Relaxed structures from a DFT study of NO adsorbed on Si-terminated ZrSi2(021) (axes c < a < b)

They can include metastable forms and reference structures, such as a clean host or a free molecule. Learned potentials proposed many of the starting structures, and made any amorphous part.

A slab (NOSi36Zr18), relaxed in rev-vdW-DF2 with the first 30 atoms held:
56
Lattice="9.9472 0 0 -3.7619 9.2084 0 0 0 22.5" pbc="T T F"
Si 2.498 0.55 6
Si 4.559 3.619 6
Si 6.621 6.689 6
Si 7.399 1.712 6.352
Si -0.487 4.781 6.352
Si 1.575 7.851 6.352
Zr 9.669 0.187 7.045
Zr 1.783 3.256 7.045
Zr 3.845 6.326 7.045
Zr 4.782 1.242 7.301
Zr 6.844 4.311 7.301
Zr -1.041 7.381 7.301
Si -0.833 2.787 7.994
Si 1.229 5.856 7.994
Si 3.291 8.926 7.994
Si 2.007 0.879 8.345
Si 4.068 3.949 8.345
Si 6.13 7.018 8.345
Si 5.917 2.707 9.291
Si -1.969 5.777 9.291
Si 0.093 8.846 9.291
Si 8.756 0.8 9.642
Si 0.871 3.869 9.642
Si 2.932 6.939 9.642
Zr 3.141 2.345 10.335
Zr 5.202 5.414 10.335
Zr -2.683 8.484 10.335
Zr 6.14 0.33 10.591
Zr 8.202 3.4 10.591
Zr 0.316 6.469 10.591
Si 0.531 1.881 11.315
Si 2.574 4.932 11.302
Si 4.642 8.036 11.292
Si 5.433 3.025 11.619
Si -2.488 6.125 11.656
Si -0.446 9.197 11.677
Si 7.228 1.834 12.635
Si -0.648 4.909 12.581
Si 1.382 7.967 12.59
Si 4.25 6.086 12.84
Si 2.212 2.936 12.974
Si -3.591 9.104 12.979
Zr 4.535 1.428 13.656
Zr 6.588 4.43 13.66
Zr -1.311 7.524 13.669
Zr -0.378 2.511 13.867
Zr 1.668 5.599 13.866
Zr 3.691 8.636 13.874
Si 1.77 0.982 14.535
Si 5.782 6.956 14.642
N 4.884 3.345 14.799
Si -0.862 5.026 14.92
Si 1.157 8.134 14.919
Si 7.181 1.917 15.039
Si 4.147 4.99 15.067
O 6.201 3.29 15.611

A slab (NOSi36Zr18), relaxed in rev-vdW-DF2 with the first 30 atoms held:
56
Lattice="9.9472 0 0 -3.7619 9.2084 0 0 0 22.5" pbc="T T F"
Si 2.498 0.55 6
Si 4.559 3.619 6
Si 6.621 6.689 6
Si 7.399 1.712 6.352
Si -0.487 4.781 6.352
Si 1.575 7.851 6.352
Zr 9.669 0.187 7.045
Zr 1.783 3.256 7.045
Zr 3.845 6.326 7.045
Zr 4.782 1.242 7.301
Zr 6.844 4.311 7.301
Zr -1.041 7.381 7.301
Si -0.833 2.787 7.994
Si 1.229 5.856 7.994
Si 3.291 8.926 7.994
Si 2.007 0.879 8.345
Si 4.068 3.949 8.345
Si 6.13 7.018 8.345
Si 5.917 2.707 9.291
Si -1.969 5.777 9.291
Si 0.093 8.846 9.291
Si 8.756 0.8 9.642
Si 0.871 3.869 9.642
Si 2.932 6.939 9.642
Zr 3.141 2.345 10.335
Zr 5.202 5.414 10.335
Zr -2.683 8.484 10.335
Zr 6.14 0.33 10.591
Zr 8.202 3.4 10.591
Zr 0.316 6.469 10.591
Si 0.517 1.885 11.29
Si 2.574 4.955 11.28
Si 4.636 8.021 11.284
Si -2.467 6.12 11.646
Si 5.403 3.062 11.666
Si -0.413 9.177 11.654
Si 7.189 1.843 12.629
Si -0.645 4.868 12.604
Si 1.432 7.963 12.602
Si -3.554 9.047 12.95
Si 2.234 2.943 13.037
Si 4.323 6.009 13.023
Zr 4.543 1.381 13.621
Zr 6.642 4.5 13.625
Zr -1.249 7.512 13.605
Zr 1.657 5.57 13.904
Zr 3.791 8.678 13.935
Zr -0.485 2.356 14.059
Si 1.915 0.926 14.419
Si 3.861 4.083 14.533
Si 5.984 7.126 14.504
Si -0.861 5.005 14.935
Si 1.231 8.135 14.94
Si 6.745 2.11 15.101
N 8.166 1.03 15.376
O -0.592 1.472 15.961

A slab (NOSi36Zr18), relaxed in rev-vdW-DF2 with the first 30 atoms held:
56
Lattice="9.9472 0 0 -3.7619 9.2084 0 0 0 22.5" pbc="T T F"
Si 2.498 0.55 6
Si 4.559 3.619 6
Si 6.621 6.689 6
Si 7.399 1.712 6.352
Si -0.487 4.781 6.352
Si 1.575 7.851 6.352
Zr 9.669 0.187 7.045
Zr 1.783 3.256 7.045
Zr 3.845 6.326 7.045
Zr 4.782 1.242 7.301
Zr 6.844 4.311 7.301
Zr -1.041 7.381 7.301
Si -0.833 2.787 7.994
Si 1.229 5.856 7.994
Si 3.291 8.926 7.994
Si 2.007 0.879 8.345
Si 4.068 3.949 8.345
Si 6.13 7.018 8.345
Si 5.917 2.707 9.291
Si -1.969 5.777 9.291
Si 0.093 8.846 9.291
Si 8.756 0.8 9.642
Si 0.871 3.869 9.642
Si 2.932 6.939 9.642
Zr 3.141 2.345 10.335
Zr 5.202 5.414 10.335
Zr -2.683 8.484 10.335
Zr 6.14 0.33 10.591
Zr 8.202 3.4 10.591
Zr 0.316 6.469 10.591
Si 0.534 1.887 11.316
Si 2.572 4.962 11.267
Si 4.635 8.032 11.271
Si 7.441 6.13 11.646
Si 5.374 3.058 11.669
Si -0.415 9.196 11.682
Si 7.189 1.85 12.602
Si -0.689 4.924 12.592
Si 1.427 7.956 12.579
Si 2.247 2.971 12.975
Si 4.29 6.04 12.968
Si -3.615 9.04 12.976
Zr 4.497 1.376 13.722
Zr 6.586 4.489 13.656
Zr -1.282 7.579 13.682
Zr -0.45 2.538 13.889
Zr 1.633 5.565 13.857
Zr 3.721 8.668 13.854
Si 1.745 1.095 14.482
Si 3.892 4.159 14.505
Si 5.888 7.127 14.539
Si -0.891 5.052 14.939
Si 6.993 1.981 14.953
Si 1.319 8.045 15.074
N -0.295 8.747 15.26
O 3.217 1.014 15.548

A slab (NOSi36Zr18), relaxed in rev-vdW-DF2 with the first 30 atoms held:
56
Lattice="9.9472 0 0 -3.7619 9.2084 0 0 0 22.5" pbc="T T F"
Si 2.498 0.55 6
Si 4.559 3.619 6
Si 6.621 6.689 6
Si 7.399 1.712 6.352
Si -0.487 4.781 6.352
Si 1.575 7.851 6.352
Zr 9.669 0.187 7.045
Zr 1.783 3.256 7.045
Zr 3.845 6.326 7.045
Zr 4.782 1.242 7.301
Zr 6.844 4.311 7.301
Zr -1.041 7.381 7.301
Si -0.833 2.787 7.994
Si 1.229 5.856 7.994
Si 3.291 8.926 7.994
Si 2.007 0.879 8.345
Si 4.068 3.949 8.345
Si 6.13 7.018 8.345
Si 5.917 2.707 9.291
Si -1.969 5.777 9.291
Si 0.093 8.846 9.291
Si 8.756 0.8 9.642
Si 0.871 3.869 9.642
Si 2.932 6.939 9.642
Zr 3.141 2.345 10.335
Zr 5.202 5.414 10.335
Zr -2.683 8.484 10.335
Zr 6.14 0.33 10.591
Zr 8.202 3.4 10.591
Zr 0.316 6.469 10.591
Si 0.504 1.881 11.267
Si 2.578 4.932 11.316
Si 4.626 8.019 11.271
Si -2.498 6.141 11.646
Si 3.326 0.006 11.669
Si 5.402 3.045 11.682
Si 7.246 1.808 12.579
Si -0.694 4.915 12.592
Si 1.369 7.995 12.604
Si 2.224 2.936 12.974
Si 4.336 6.067 12.976
Si -3.606 9.091 12.967
Zr 4.552 1.457 13.722
Zr 6.572 4.459 13.682
Zr -1.301 7.552 13.657
Zr -0.411 2.521 13.856
Zr 1.606 5.596 13.889
Zr 3.694 8.626 13.854
Si 1.745 0.961 14.504
Si 3.773 4.106 14.48
Si 5.94 7.2 14.538
Si -0.887 5.052 14.939
Si 1.174 8.124 14.955
Si 7.122 1.874 15.076
N 5.862 3.104 15.258
O 4.401 2.775 15.548

A slab (NOSi36Zr18), relaxed in rev-vdW-DF2 with the first 30 atoms held:
56
Lattice="9.9472 0 0 -3.7619 9.2084 0 0 0 22.5" pbc="T T F"
Si 2.498 0.55 6
Si 4.559 3.619 6
Si 6.621 6.689 6
Si 7.399 1.712 6.352
Si -0.487 4.781 6.352
Si 1.575 7.851 6.352
Zr 9.669 0.187 7.045
Zr 1.783 3.256 7.045
Zr 3.845 6.326 7.045
Zr 4.782 1.242 7.301
Zr 6.844 4.311 7.301
Zr -1.041 7.381 7.301
Si -0.833 2.787 7.994
Si 1.229 5.856 7.994
Si 3.291 8.926 7.994
Si 2.007 0.879 8.345
Si 4.068 3.949 8.345
Si 6.13 7.018 8.345
Si 5.917 2.707 9.291
Si -1.969 5.777 9.291
Si 0.093 8.846 9.291
Si 8.756 0.8 9.642
Si 0.871 3.869 9.642
Si 2.932 6.939 9.642
Zr 3.141 2.345 10.335
Zr 5.202 5.414 10.335
Zr -2.683 8.484 10.335
Zr 6.14 0.33 10.591
Zr 8.202 3.4 10.591
Zr 0.316 6.469 10.591
Si 0.508 1.88 11.288
Si 2.575 4.951 11.289
Si 4.637 8.041 11.287
Si -2.464 6.115 11.645
Si -0.411 9.152 11.623
Si 5.4 3.052 11.659
Si -0.644 4.872 12.6
Si 1.452 7.975 12.612
Si 7.209 1.836 12.65
Si -3.522 9.045 12.922
Si 2.21 2.946 12.997
Si 4.313 6.018 13.05
Zr 4.445 1.37 13.565
Zr 6.617 4.5 13.615
Zr -1.256 7.518 13.598
Zr 1.647 5.593 13.917
Zr -0.422 2.417 13.964
Zr 3.851 8.754 14.099
Si 1.846 0.977 14.464
Si 3.845 4.073 14.517
Si 6.003 7.1 14.495
Si -0.875 5.006 14.932
Si 1.208 8.15 14.933
Si 6.524 2.161 15.055
O 8.854 0.964 15.408
N 7.47 0.868 15.788
